Relaxed point defects in In3GaSb4 (I-42m)

Each is one defect in a periodic cell, named by the atoms that it adds and removes. Nearby atoms may have rearranged, and its site needn't be the most stable one. Unless it was free, the lattice is the bulk crystal's, which may come from another functional.

Ge in place of one Sb atom (Ga16GeIn48Sb63, charge -1), relaxed in r2SCAN+rVV10:
128
Lattice="0 -12.8386 -12.8131 -12.8386 0 -12.8131 12.8386 0 -12.8131" pbc="T T T"
In 3.084 -12.726 -35.113
In 0.109 -9.751 -35.114
Ge 1.524 -11.311 -33.565
Ga 0.113 -12.73 -32.144
In 3.088 -9.747 -32.145
Ga 6.396 -12.836 -32.042
In -3.177 -9.621 -32.018
Ga 0 -6.439 -32.042
Sb -1.49 -11.331 -30.514
Sb 4.871 -11.284 -30.517
Sb 1.552 -7.965 -30.516
In 0 -9.618 -28.86
In -3.192 -12.82 -28.848
In 6.408 -9.638 -28.845
In 3.199 -6.427 -28.845
In -0.004 -3.212 -28.825
Sb -4.747 -11.173 -27.167
Sb 1.676 -11.163 -27.194
Sb 8.093 -11.156 -27.168
Sb -1.666 -8.091 -27.177
Sb 4.748 -8.088 -27.178
Sb 1.681 -4.744 -27.167
In -6.436 -12.824 -25.596
In 0.006 -12.832 -25.629
Ga -9.627 -9.625 -25.607
Ga -3.211 -9.622 -25.642
Ga 3.209 -9.63 -25.649
In -6.419 -6.419 -25.613
In -0.003 -6.413 -25.619
In 6.418 -6.42 -25.616
In -0.002 -0.003 -25.58
Sb -1.686 -11.152 -24.087
Sb 4.739 -11.148 -24.086
Sb -4.736 -8.107 -24.077
Sb 1.692 -8.101 -24.087
Sb 8.112 -8.1 -24.084
Sb -1.681 -4.729 -24.075
Sb 4.738 -4.727 -24.083
Sb -8.138 -11.176 -24.043
Sb 11.182 -11.126 -24.047
Sb 1.713 -1.657 -24.045
In -3.217 -12.832 -22.423
In -6.448 -9.621 -22.427
In 0 -9.622 -22.429
In 6.431 -9.629 -22.422
In -9.624 -6.44 -22.427
In -3.214 -6.412 -22.425
In 3.21 -6.409 -22.422
In -6.412 -3.211 -22.426
In -0.002 -3.181 -22.426
In -3.178 -0.001 -22.423
Sb -4.899 -11.297 -20.766
Sb 1.538 -11.299 -20.765
Sb 7.978 -11.297 -20.762
Sb 4.889 -7.951 -20.764
Sb 11.333 -7.979 -20.789
Sb -1.537 -7.95 -20.762
Sb -4.884 -4.882 -20.75
Sb 1.542 -4.862 -20.763
Sb 7.959 -4.878 -20.772
Sb 4.857 -1.505 -20.788
Sb -7.992 -7.986 -20.739
Sb -1.505 -1.508 -20.742
Ga 6.431 -12.831 -19.231
In -3.216 -9.63 -19.213
In 3.214 -9.625 -19.206
Ga -6.437 -6.435 -19.239
Ga 0.007 -6.408 -19.233
Ga 6.427 -6.414 -19.226
In -9.63 -3.214 -19.212
In -3.193 -3.194 -19.22
In 3.221 -3.182 -19.205
In 9.627 -3.211 -19.204
Sb -1.525 -11.311 -17.671
Sb 4.9 -11.315 -17.67
Sb -4.899 -7.94 -17.675
Sb 1.524 -7.939 -17.67
Sb 7.95 -7.946 -17.677
Sb -7.939 -4.896 -17.673
Sb -1.523 -4.892 -17.673
Sb 4.896 -4.891 -17.677
Sb 11.32 -4.897 -17.681
Sb -4.888 -1.522 -17.673
Sb 1.51 -1.497 -17.7
Sb 7.94 -1.516 -17.682
In 3.207 -12.831 -16.005
In 0.005 -9.63 -16.006
In 6.424 -9.621 -16.011
In -3.207 -6.421 -16.019
In 3.217 -6.414 -16.012
In 9.632 -6.415 -16.019
In -6.419 -3.204 -16.018
In 0.015 -3.195 -16.032
In 6.423 -3.205 -16.019
In 3.22 0.001 -16.048
In 9.625 -0.002 -16.013
Sb -4.745 -4.746 -14.357
Sb 1.666 -4.748 -14.353
Sb 8.094 -4.744 -14.354
Sb -1.67 -1.668 -14.368
Sb 4.747 -1.664 -14.364
Sb 1.671 -11.165 -14.332
Sb -1.673 -8.089 -14.349
Sb 4.744 -8.094 -14.348
Sb -8.089 -1.671 -14.349
Sb 11.171 -1.665 -14.35
Ga -3.195 -9.638 -12.808
In 0.013 -6.436 -12.782
Ga -9.638 -3.194 -12.808
Ga -3.205 -3.204 -12.828
Ga 3.217 -3.209 -12.83
Ga 9.633 -3.206 -12.819
In 6.427 -0.003 -12.805
Sb -1.686 -4.735 -11.273
Sb 4.732 -4.734 -11.264
Sb -4.736 -1.685 -11.272
Sb 1.687 -1.686 -11.274
Sb 8.113 -1.679 -11.261
Sb 1.663 -8.137 -11.229
In -3.194 -6.428 -9.602
In -6.431 -3.192 -9.602
In 0.003 -3.213 -9.611
In 3.216 0.001 -9.614
Sb 1.537 -4.892 -7.951
Sb -1.539 -1.536 -7.952
Sb 4.889 -1.536 -7.947
Ga -0.001 0.001 -6.414
Sb 1.527 -1.524 -4.856
